Relaxed surfaces of CoO (F-43m)

Miller indices refer to the conventional cell with roughly a = 4.5 Å. A slab's termination, or an adsorbate's site, needn't be the most stable one. Unless it was free, the lattice is the bulk crystal's, which may come from another functional.

A (110) slab with CO added as an adsorbate (1 C, 24 Co and 25 O atoms, net moment 2 μB), relaxed in r2SCAN+U with the first 16 atoms held:
50
Lattice="-3.6969 5.2658 0 -7.5006 -5.2658 0 0 0 22.0625" pbc="T T F"
O -6.572 -0.714 5.719
O -8.413 1.917 5.713
O -2.824 1.914 5.72
O -4.662 4.547 5.713
Co -6.402 -2.561 5.9
Co -8.268 0.063 5.893
Co -2.652 0.067 5.9
Co -4.517 2.693 5.895
O -7.519 -3.286 7.327
Co -3.792 -2.642 7.296
O -9.372 -0.656 7.331
O -3.768 -0.653 7.33
Co -5.637 -0.012 7.296
Co -0.043 -0.01 7.295
O -5.621 1.977 7.335
Co -1.889 2.62 7.296
O -4.716 -3.281 8.962
Co -6.589 -2.633 8.978
O -6.568 -0.651 8.954
O -0.963 -0.645 8.958
Co -8.44 0.002 8.978
Co -2.836 0.002 8.978
O -2.807 1.985 8.964
Co -4.679 2.639 8.97
O -7.515 -3.279 10.609
Co -3.784 -2.63 10.591
O -9.366 -0.654 10.604
O -3.763 -0.649 10.599
Co -5.633 0.004 10.57
Co -0.04 0.003 10.582
O -5.609 1.985 10.584
Co -1.893 2.628 10.598
O -4.706 -3.295 12.224
O -6.56 -0.654 12.219
O -0.986 -0.652 12.222
Co -6.564 -2.643 12.255
Co -8.429 -0.013 12.258
Co -2.866 -0.027 12.283
O -2.835 1.975 12.25
Co -4.712 2.628 12.25
Co -9.187 -2.565 13.648
Co -11.066 0.059 13.642
Co -5.423 0.097 13.613
O -7.495 -3.349 13.849
O -9.369 -0.715 13.843
O -5.727 1.93 13.774
Co -7.469 2.598 13.839
O -3.79 -0.754 13.853
C -4.773 -3.299 15.406
O -5.235 -3.67 16.366

A (110) slab with CO added as an adsorbate (1 C, 24 Co and 25 O atoms), relaxed in r2SCAN+U with the first 16 atoms held:
50
Lattice="-3.6969 5.2658 0 -7.5006 -5.2658 0 0 0 22.0625" pbc="T T F"
O -6.572 -0.714 5.719
O -8.413 1.917 5.713
O -2.824 1.914 5.72
O -4.662 4.547 5.713
Co -6.402 -2.561 5.9
Co -8.268 0.063 5.893
Co -2.652 0.067 5.9
Co -4.517 2.693 5.895
O -7.519 -3.286 7.327
Co -3.792 -2.642 7.296
O -9.372 -0.656 7.331
O -3.768 -0.653 7.33
Co -5.637 -0.012 7.296
Co -0.043 -0.01 7.295
O -5.621 1.977 7.335
Co -1.889 2.62 7.296
O -4.716 -3.28 8.961
Co -6.59 -2.631 8.977
O -6.566 -0.649 8.957
O -0.964 -0.646 8.956
Co -8.438 0.003 8.978
Co -2.836 0.004 8.978
O -2.81 1.986 8.963
Co -4.682 2.638 8.972
O -7.523 -3.281 10.601
Co -3.786 -2.628 10.591
O -9.365 -0.654 10.604
O -3.76 -0.645 10.601
Co -5.63 0.008 10.573
Co -0.038 0.002 10.578
O -5.609 1.99 10.59
Co -1.9 2.628 10.599
O -4.716 -3.29 12.218
Co -6.581 -2.636 12.246
O -6.557 -0.65 12.222
O -0.975 -0.649 12.224
Co -8.424 -0.007 12.254
Co -2.855 -0.025 12.283
O -2.834 1.979 12.258
Co -4.72 2.629 12.263
Co -11.062 0.073 13.641
Co -5.419 0.102 13.624
Co -9.187 -2.554 13.651
Co -3.798 -2.656 13.844
O -3.774 -0.755 13.847
O -9.362 -0.7 13.849
O -5.72 1.928 13.796
O -7.49 -3.335 13.853
C -8.47 1.884 15.44
O -8.933 1.527 16.402

A (110) slab with H2O added as an adsorbate (24 Co, 2 H and 25 O atoms, net moment 2 μB), relaxed in r2SCAN+U with the first 16 atoms held:
51
Lattice="-3.6969 5.2658 0 -7.5006 -5.2658 0 0 0 22.0625" pbc="T T F"
O -6.572 -0.714 5.719
O -8.413 1.917 5.713
O -2.824 1.914 5.72
O -4.662 4.547 5.713
Co -6.402 -2.561 5.9
Co -8.268 0.063 5.893
Co -2.652 0.067 5.9
Co -4.517 2.693 5.895
O -7.519 -3.286 7.327
Co -3.792 -2.642 7.296
O -9.372 -0.656 7.331
O -3.768 -0.653 7.33
Co -5.637 -0.012 7.296
Co -0.043 -0.01 7.295
O -5.621 1.977 7.335
Co -1.889 2.62 7.296
O -4.715 -3.283 8.955
Co -6.581 -2.622 8.98
O -6.557 -0.64 8.981
O -0.969 -0.648 8.953
Co -8.429 0.004 8.966
Co -2.844 0.001 8.975
O -2.808 1.983 8.955
Co -4.683 2.632 8.976
O -7.489 -3.271 10.626
Co -3.77 -2.614 10.57
O -9.392 -0.663 10.582
O -3.772 -0.64 10.587
Co -5.644 -0.003 10.647
Co -0.065 0.013 10.575
O -5.604 1.98 10.594
Co -1.869 2.614 10.567
Co -8.385 0.027 12.127
O -1.027 -0.624 12.214
O -8.378 1.977 12.202
O -2.791 1.977 12.216
Co -6.524 -2.622 12.283
O -6.582 -0.663 12.284
Co -2.967 -0.032 12.311
Co -4.686 2.622 12.251
Co -7.491 -5.17 13.641
Co -9.232 -2.617 13.65
O -9.395 -0.677 13.849
O -4.047 -0.686 13.76
Co -7.321 2.658 13.779
O -7.514 -3.319 13.88
Co -5.742 0.171 13.937
O -5.44 2.098 13.908
H -8.704 -0.16 14.407
O -7.505 0.729 14.728
H -7.346 0.81 15.673

A (110) slab with H2O added as an adsorbate (24 Co, 2 H and 25 O atoms), relaxed in r2SCAN+U with the first 16 atoms held:
51
Lattice="-3.6969 5.2658 0 -7.5006 -5.2658 0 0 0 22.0625" pbc="T T F"
O -6.572 -0.714 5.719
O -8.413 1.917 5.713
O -2.824 1.914 5.72
O -4.662 4.547 5.713
Co -6.402 -2.561 5.9
Co -8.268 0.063 5.893
Co -2.652 0.067 5.9
Co -4.517 2.693 5.895
O -7.519 -3.286 7.327
Co -3.792 -2.642 7.296
O -9.372 -0.656 7.331
O -3.768 -0.653 7.33
Co -5.637 -0.012 7.296
Co -0.043 -0.01 7.295
O -5.621 1.977 7.335
Co -1.889 2.62 7.296
O -4.716 -3.282 8.962
Co -6.588 -2.63 8.977
O -6.564 -0.648 8.958
O -0.961 -0.645 8.965
Co -8.436 0.001 8.978
Co -2.834 0.003 8.972
O -2.816 1.985 8.951
Co -4.688 2.638 8.978
O -7.519 -3.291 10.605
Co -3.785 -2.625 10.586
O -9.375 -0.652 10.603
O -3.754 -0.645 10.591
Co -5.628 0.012 10.585
Co -0.053 -0.009 10.602
O -5.609 1.996 10.603
Co -1.888 2.632 10.565
O -4.717 -3.283 12.239
Co -6.573 -2.625 12.235
O -6.577 -0.657 12.186
Co -8.422 0.003 12.231
O -2.83 1.97 12.2
O -0.954 -0.641 12.283
Co -2.865 -0.023 12.274
Co -4.714 2.611 12.291
Co -9.28 -2.571 13.632
Co -7.244 2.745 13.636
Co -7.343 -5.149 13.686
O -3.843 -0.703 13.81
O -7.525 -3.275 13.878
O -9.329 -0.687 13.884
Co -5.642 -0.023 13.857
O -5.605 1.898 13.866
H -6.979 -1.9 14.944
H -7.855 -0.66 14.941
O -6.945 -0.946 15.199

A (110) slab with H2O added as an adsorbate (24 Co, 2 H and 25 O atoms), relaxed in r2SCAN+U with the first 16 atoms held:
51
Lattice="-3.6969 5.2658 0 -7.5006 -5.2658 0 0 0 22.0625" pbc="T T F"
O -6.572 -0.714 5.719
O -8.413 1.917 5.713
O -2.824 1.914 5.72
O -4.662 4.547 5.713
Co -6.402 -2.561 5.9
Co -8.268 0.063 5.893
Co -2.652 0.067 5.9
Co -4.517 2.693 5.895
O -7.519 -3.286 7.327
Co -3.792 -2.642 7.296
O -9.372 -0.656 7.331
O -3.768 -0.653 7.33
Co -5.637 -0.012 7.296
Co -0.043 -0.01 7.295
O -5.621 1.977 7.335
Co -1.889 2.62 7.296
O -4.713 -3.283 8.963
Co -6.581 -2.625 8.978
O -6.564 -0.643 8.964
O -0.971 -0.639 8.954
Co -8.436 0.001 8.971
Co -2.849 -0.005 8.989
O -2.808 1.978 8.956
Co -4.677 2.642 8.965
O -7.488 -3.26 10.627
Co -3.781 -2.623 10.595
O -9.4 -0.677 10.583
O -3.765 -0.644 10.618
Co -5.633 0.012 10.599
Co -0.061 0.028 10.571
O -5.607 1.992 10.572
Co -1.878 2.597 10.58
Co -8.402 0.019 12.13
O -6.576 -0.629 12.23
O -1.007 -0.607 12.217
O -2.797 1.936 12.227
O -8.392 1.964 12.228
Co -4.671 2.656 12.205
Co -6.522 -2.595 12.278
Co -2.963 -0.084 12.369
Co -7.476 -5.145 13.647
Co -9.249 -2.616 13.652
O -5.454 2.1 13.831
O -7.518 -3.294 13.867
O -3.985 -0.794 13.87
O -9.387 -0.672 13.86
Co -5.673 0.178 13.868
Co -7.339 2.571 13.861
H -8.697 -0.182 14.46
O -7.518 0.659 14.869
H -7.411 0.734 15.82

A (110) slab (24 Co and 24 O atoms), relaxed in r2SCAN+U with the first 16 atoms held:
48
Lattice="-3.6969 5.2658 0 -7.5006 -5.2658 0 0 0 22.0625" pbc="T T F"
O -6.572 -0.714 5.719
O -8.413 1.917 5.713
O -2.824 1.914 5.72
O -4.662 4.547 5.713
Co -6.402 -2.561 5.9
Co -8.268 0.063 5.893
Co -2.652 0.067 5.9
Co -4.517 2.693 5.895
O -7.519 -3.286 7.327
Co -3.792 -2.642 7.296
O -9.372 -0.656 7.331
O -3.768 -0.653 7.33
Co -5.637 -0.012 7.296
Co -0.043 -0.01 7.295
O -5.621 1.977 7.335
Co -1.889 2.62 7.296
O -4.716 -3.28 8.959
Co -6.588 -2.63 8.975
O -6.564 -0.648 8.959
O -0.965 -0.647 8.96
Co -8.436 0.003 8.975
Co -2.837 0.003 8.977
O -2.813 1.986 8.96
Co -4.685 2.636 8.978
O -7.512 -3.277 10.602
Co -3.788 -2.631 10.584
O -9.362 -0.645 10.6
O -3.764 -0.648 10.601
Co -5.636 0.002 10.581
Co -0.037 0.005 10.582
O -5.613 1.984 10.601
Co -1.884 2.638 10.581
O -4.719 -3.286 12.232
O -6.57 -0.652 12.229
O -0.969 -0.652 12.228
O -2.818 1.978 12.226
Co -6.589 -2.642 12.266
Co -8.44 -0.009 12.264
Co -2.839 -0.011 12.264
Co -4.686 2.624 12.261
Co -9.208 -2.568 13.659
Co -11.058 0.069 13.662
Co -5.459 0.066 13.661
Co -7.301 2.705 13.659
O -7.515 -3.346 13.848
O -9.369 -0.717 13.843
O -3.764 -0.713 13.849
O -5.613 1.918 13.841
